Relaxed structures: Pmmn CuTe(001) on Fd-3m La2Hf2O7(110)

14 cells of CuTe(001) on 2 of La2Hf2O7(110), with [010] along [1-10]; the film is strained by −4.0% and −4.7% in the plane and +4.7% along its normal. The learned potential PET-MAD placed the film on the substrate, for up to three pairs of terminations. DFT then relaxed up to 6 Å on each side of the interface, with the rest of the substrate held and the rest of the film rigid, and the same atoms of each slab alone.

The interface (56 Cu, 40 Hf, 40 La, 140 O and 56 Te atoms), relaxed in r2SCAN+rVV10:
332
Lattice="7.5917 0 0 0 21.4725 0 0 0 48" pbc="T T F"
O 1.687 8.109 7.282
O 5.905 8.106 7.287
O 1.687 18.846 7.282
O 5.905 18.842 7.287
La 3.79 9.571 7.491
La 3.79 20.307 7.491
Hf 7.59 9.229 7.625
Hf 7.59 19.966 7.625
O 1.476 0.012 7.843
O 6.118 0.011 7.841
O 1.476 10.748 7.843
O 6.118 10.747 7.841
O 3.797 0.723 9.12
O 3.797 11.459 9.12
La 1.924 6.697 9.253
La 5.668 6.697 9.252
O 3.793 8.301 9.309
La 1.924 17.433 9.253
La 5.668 17.433 9.252
O 3.793 19.037 9.309
Hf 1.805 1.203 9.443
Hf 5.788 1.2 9.443
O 0 2.124 9.373
O 3.796 5.185 9.362
O 0.001 5.505 9.39
O 0.002 8.545 9.437
Hf 1.805 11.939 9.443
Hf 5.788 11.936 9.443
O 0 12.86 9.373
O 3.796 15.921 9.362
O 0.001 16.241 9.39
O 0.002 19.281 9.437
O 2.256 2.701 10.808
O 5.335 2.703 10.805
O 2.256 13.437 10.808
O 5.335 13.439 10.805
O 1.581 10.7 10.945
O 6.01 10.699 10.947
O 1.581 21.436 10.945
O 6.01 21.435 10.947
La 7.59 4.045 11.108
Hf 3.795 4.097 11.134
Hf 3.795 14.834 11.134
La 7.59 14.781 11.108
Hf 0 9.323 11.335
La 3.795 9.255 11.349
La 3.795 19.992 11.349
Hf 0 20.06 11.335
O 2.236 5.364 11.63
O 5.355 5.362 11.633
O 1.579 8.074 11.621
O 6.014 8.072 11.618
O 2.236 16.1 11.63
O 5.355 16.099 11.633
O 1.579 18.81 11.621
O 6.014 18.808 11.618
O 3.796 0 13.154
La 1.898 1.342 13.154
La 5.694 1.342 13.154
O 0 2.684 13.154
O 3.796 3.165 13.154
O 0 5.849 13.154
Hf 1.898 6.71 13.154
Hf 5.694 6.71 13.154
O 3.796 7.572 13.154
O 0 10.256 13.154
O 3.796 10.736 13.154
La 1.898 12.078 13.154
La 5.694 12.078 13.154
O 0 13.42 13.154
O 3.796 13.901 13.154
O 0 16.585 13.154
Hf 1.898 17.446 13.154
Hf 5.694 17.446 13.154
O 3.796 18.308 13.154
O 0 20.992 13.154
O 2.238 5.368 14.712
O 5.354 5.368 14.712
O 1.558 8.052 14.712
O 6.034 8.052 14.712
O 2.238 16.104 14.712
O 5.354 16.104 14.712
O 1.558 18.788 14.712
O 6.034 18.788 14.712
La 0 4.026 15.052
Hf 3.796 4.026 15.052
Hf 0 9.394 15.052
La 3.796 9.394 15.052
La 0 14.762 15.052
Hf 3.796 14.762 15.052
Hf 0 20.131 15.052
La 3.796 20.131 15.052
O 1.558 0 15.392
O 6.034 0 15.392
O 2.238 2.684 15.392
O 5.354 2.684 15.392
O 1.558 10.736 15.392
O 6.034 10.736 15.392
O 2.238 13.42 15.392
O 5.354 13.42 15.392
O 3.796 0.481 16.95
Hf 1.898 1.342 16.95
Hf 5.694 1.342 16.95
O 0 2.203 16.95
O 3.796 4.887 16.95
O 0 5.368 16.95
La 1.898 6.71 16.95
La 5.694 6.71 16.95
O 3.796 8.052 16.95
O 0 8.533 16.95
O 3.796 11.217 16.95
Hf 1.898 12.078 16.95
Hf 5.694 12.078 16.95
O 0 12.94 16.95
O 3.796 15.624 16.95
O 0 16.104 16.95
La 1.898 17.446 16.95
La 5.694 17.446 16.95
O 3.796 18.788 16.95
O 0 19.269 16.95
O 1.558 0 18.508
O 6.034 0 18.508
O 2.238 2.684 18.508
O 5.354 2.684 18.508
O 1.558 10.736 18.508
O 6.034 10.736 18.508
O 2.238 13.42 18.508
O 5.354 13.42 18.508
La 0 4.026 18.848
Hf 3.796 4.026 18.848
Hf 0 9.394 18.848
La 3.796 9.394 18.848
La 0 14.762 18.848
Hf 3.796 14.762 18.848
Hf 0 20.131 18.848
La 3.796 20.131 18.848
O 2.238 5.368 19.188
O 5.354 5.368 19.188
O 1.558 8.052 19.188
O 6.034 8.052 19.188
O 2.238 16.104 19.188
O 5.354 16.104 19.188
O 1.558 18.788 19.188
O 6.034 18.788 19.188
O 3.795 0.035 20.734
La 1.927 1.435 20.741
La 5.664 1.436 20.742
O 0 5.87 20.703
Hf 1.886 6.659 20.74
Hf 5.706 6.658 20.741
O 3.796 7.566 20.739
O 0.002 10.289 20.744
O 3.795 10.772 20.732
La 1.925 12.171 20.737
La 5.661 12.177 20.739
O 0 16.604 20.702
Hf 1.885 17.395 20.74
Hf 5.708 17.395 20.74
O 3.796 18.299 20.736
O 0 21.03 20.747
O 0 2.729 20.799
O 3.795 3.188 20.785
O 7.591 13.465 20.797
O 3.796 13.924 20.782
O 5.363 5.349 22.288
O 2.23 5.352 22.289
O 1.557 8.048 22.275
O 6.036 8.048 22.273
O 2.229 16.09 22.287
O 5.363 16.087 22.286
O 1.557 18.79 22.268
O 6.036 18.79 22.267
La 3.799 9.247 22.498
Hf 0 9.336 22.544
La 3.798 19.973 22.495
Hf 0 20.074 22.547
Hf 3.796 4.109 22.822
Hf 3.796 14.849 22.82
La 7.589 4.019 22.863
La 7.589 14.76 22.862
O 1.607 10.696 22.964
O 5.982 10.695 22.961
O 1.609 21.434 22.975
O 5.981 21.433 22.974
O 2.243 2.713 23.104
O 5.346 2.71 23.104
O 5.341 13.447 23.099
O 2.247 13.45 23.099
Hf 1.807 1.21 24.468
Hf 5.781 1.206 24.471
O 3.8 8.28 24.549
O 7.591 8.575 24.469
Hf 1.808 11.946 24.455
Hf 5.779 11.94 24.457
O 7.589 12.864 24.549
O 7.59 19.3 24.465
O 7.589 2.131 24.567
O 3.797 5.185 24.568
O 0.003 5.504 24.566
La 1.918 6.735 24.61
La 5.679 6.736 24.626
O 3.796 15.918 24.569
O 0.002 16.238 24.568
La 1.918 17.472 24.623
La 5.676 17.471 24.635
O 3.799 19.035 24.556
O 3.793 11.562 24.841
O 3.794 0.867 24.876
O 6.115 10.74 26.046
O 1.477 0.001 26.059
O 1.48 10.748 26.05
O 6.116 21.466 26.056
Hf 7.586 9.247 26.296
Hf 7.588 19.958 26.298
La 3.766 9.595 26.386
La 3.776 20.351 26.39
O 1.701 8.117 26.61
O 5.92 8.093 26.626
O 1.698 18.828 26.602
O 5.915 18.812 26.614
Te 0.099 1.296 29.404
Te 3.896 1.309 29.422
Te 0.098 4.357 29.381
Te 3.894 4.372 29.379
Te 0.1 7.382 29.441
Te 3.898 7.397 29.448
Te 0.101 13.551 29.379
Te 3.897 13.59 29.389
Te 0.101 16.648 29.38
Te 3.898 16.634 29.382
Te 0.101 10.498 29.507
Te 3.905 10.54 29.62
Te 0.101 19.677 29.572
Te 3.904 19.646 29.655
Cu 1.999 1.356 31.135
Cu 5.793 1.355 31.137
Cu 1.992 4.366 31.113
Cu 5.797 4.366 31.113
Cu 1.996 13.629 31.108
Cu 5.798 13.63 31.109
Cu 2.002 16.559 31.101
Cu 5.793 16.555 31.101
Cu 2.001 7.364 31.161
Cu 5.792 7.361 31.162
Cu 1.972 10.501 31.272
Cu 5.827 10.502 31.277
Cu 1.978 19.674 31.311
Cu 5.821 19.676 31.316
Cu 0.099 2.848 31.709
Cu 3.895 2.873 31.726
Cu 3.894 5.846 31.749
Cu 0.099 5.87 31.743
Cu 0.1 8.865 31.736
Cu 0.102 12.151 31.748
Cu 0.102 15.107 31.716
Cu 3.896 15.096 31.737
Cu 3.897 8.871 31.763
Cu 3.897 12.158 31.775
Cu 0.1 18.005 31.783
Cu 3.898 18.006 31.806
Cu 0.101 21.345 31.751
Cu 3.895 21.33 31.768
Te 1.993 2.844 33.448
Te 5.796 2.847 33.447
Te 1.995 5.863 33.472
Te 5.793 5.866 33.472
Te 1.991 8.951 33.477
Te 5.8 8.952 33.479
Te 1.991 12.037 33.48
Te 5.803 12.04 33.481
Te 1.994 15.09 33.454
Te 5.8 15.093 33.454
Te 1.992 18.146 33.509
Te 5.8 18.148 33.511
Te 1.993 21.239 33.486
Te 5.797 21.242 33.487
Te 0.099 1.289 36.754
Te 3.895 1.289 36.754
Te 0.099 4.357 36.754
Te 3.895 4.357 36.754
Te 0.099 7.424 36.754
Te 3.895 7.424 36.754
Te 0.099 10.492 36.754
Te 3.895 10.492 36.754
Te 0.099 13.559 36.754
Te 3.895 13.559 36.754
Te 0.099 16.627 36.754
Te 3.895 16.627 36.754
Te 0.099 19.694 36.754
Te 3.895 19.694 36.754
Cu 1.999 1.303 38.475
Cu 5.795 1.303 38.475
Cu 1.999 4.37 38.475
Cu 5.795 4.37 38.475
Cu 1.999 7.438 38.475
Cu 5.795 7.438 38.475
Cu 1.999 10.505 38.475
Cu 5.795 10.505 38.475
Cu 1.999 13.573 38.475
Cu 5.795 13.573 38.475
Cu 1.999 16.64 38.475
Cu 5.795 16.64 38.475
Cu 1.999 19.708 38.475
Cu 5.795 19.708 38.475
Cu 0.099 2.832 39.056
Cu 3.895 2.832 39.056
Cu 0.099 5.9 39.056
Cu 3.895 5.9 39.056
Cu 0.099 8.967 39.056
Cu 3.895 8.967 39.056
Cu 0.099 12.035 39.056
Cu 3.895 12.035 39.056
Cu 0.099 15.102 39.056
Cu 3.895 15.102 39.056
Cu 0.099 18.17 39.056
Cu 3.895 18.17 39.056
Cu 0.099 21.237 39.056
Cu 3.895 21.237 39.056
Te 1.994 2.822 40.783
Te 5.79 2.822 40.783
Te 1.994 5.889 40.783
Te 5.79 5.889 40.783
Te 1.994 8.957 40.783
Te 5.79 8.957 40.783
Te 1.994 12.024 40.783
Te 5.79 12.024 40.783
Te 1.994 15.092 40.783
Te 5.79 15.092 40.783
Te 1.994 18.159 40.783
Te 5.79 18.159 40.783
Te 1.994 21.227 40.783
Te 5.79 21.227 40.783

The strained slab of Pmmn CuTe(001) alone (56 Cu and 56 Te atoms), relaxed in r2SCAN+rVV10:
112
Lattice="7.5917 0 0 0 21.4725 0 0 0 25.6" pbc="T T F"
Te 0.096 1.289 7.167
Te 3.891 1.289 7.167
Te 0.096 4.356 7.167
Te 3.891 4.356 7.167
Te 0.096 7.424 7.167
Te 3.891 7.424 7.167
Te 0.096 10.491 7.167
Te 3.891 10.491 7.167
Te 0.096 13.559 7.167
Te 3.891 13.559 7.167
Te 0.096 16.626 7.167
Te 3.891 16.626 7.167
Te 0.096 19.694 7.167
Te 3.891 19.694 7.167
Cu 1.996 1.296 8.892
Cu 5.792 1.296 8.892
Cu 1.996 4.363 8.892
Cu 5.792 4.363 8.892
Cu 1.996 7.431 8.892
Cu 5.792 7.431 8.892
Cu 1.996 10.498 8.892
Cu 5.792 10.498 8.892
Cu 1.996 13.566 8.892
Cu 5.792 13.566 8.892
Cu 1.996 16.633 8.892
Cu 5.792 16.633 8.892
Cu 1.996 19.701 8.892
Cu 5.792 19.701 8.892
Cu 0.098 2.83 9.476
Cu 3.894 2.83 9.476
Cu 0.098 5.897 9.476
Cu 3.894 5.897 9.476
Cu 0.098 8.965 9.476
Cu 3.894 8.965 9.476
Cu 0.098 12.032 9.476
Cu 3.894 12.032 9.476
Cu 0.098 15.1 9.476
Cu 3.894 15.1 9.476
Cu 0.098 18.167 9.476
Cu 3.894 18.167 9.476
Cu 0.098 21.235 9.476
Cu 3.894 21.235 9.476
Te 1.995 2.821 11.195
Te 5.79 2.821 11.195
Te 1.995 5.889 11.195
Te 5.79 5.889 11.195
Te 1.995 8.956 11.195
Te 5.79 8.956 11.195
Te 1.995 12.024 11.195
Te 5.79 12.024 11.195
Te 1.995 15.091 11.195
Te 5.79 15.091 11.195
Te 1.995 18.159 11.195
Te 5.79 18.159 11.195
Te 1.995 21.226 11.195
Te 5.79 21.226 11.195
Te 0.1 1.295 14.403
Te 3.896 1.295 14.403
Te 0.1 4.362 14.403
Te 3.896 4.362 14.403
Te 0.1 7.43 14.403
Te 3.896 7.43 14.403
Te 0.1 10.498 14.403
Te 3.896 10.498 14.403
Te 0.1 13.565 14.403
Te 3.896 13.565 14.403
Te 0.1 16.633 14.403
Te 3.896 16.633 14.403
Te 0.1 19.7 14.403
Te 3.896 19.7 14.403
Cu 2 1.308 16.124
Cu 5.796 1.308 16.124
Cu 2 4.376 16.124
Cu 5.796 4.376 16.124
Cu 2 7.444 16.124
Cu 5.796 7.444 16.124
Cu 2 10.511 16.124
Cu 5.796 10.511 16.124
Cu 2 13.579 16.124
Cu 5.796 13.579 16.124
Cu 2 16.646 16.124
Cu 5.796 16.646 16.124
Cu 2 19.713 16.124
Cu 5.796 19.713 16.124
Cu 0.1 2.838 16.705
Cu 3.896 2.838 16.705
Cu 0.1 5.905 16.705
Cu 3.896 5.905 16.705
Cu 0.1 8.973 16.705
Cu 3.896 8.973 16.705
Cu 0.1 12.04 16.705
Cu 3.896 12.04 16.705
Cu 0.1 15.108 16.705
Cu 3.896 15.108 16.705
Cu 0.1 18.175 16.705
Cu 3.896 18.175 16.705
Cu 0.1 21.243 16.705
Cu 3.896 21.243 16.705
Te 1.995 2.827 18.433
Te 5.791 2.827 18.433
Te 1.995 5.895 18.433
Te 5.791 5.895 18.433
Te 1.995 8.962 18.433
Te 5.791 8.962 18.433
Te 1.995 12.03 18.433
Te 5.791 12.03 18.433
Te 1.995 15.097 18.433
Te 5.791 15.097 18.433
Te 1.995 18.165 18.433
Te 5.791 18.165 18.433
Te 1.995 21.232 18.433
Te 5.791 21.232 18.433
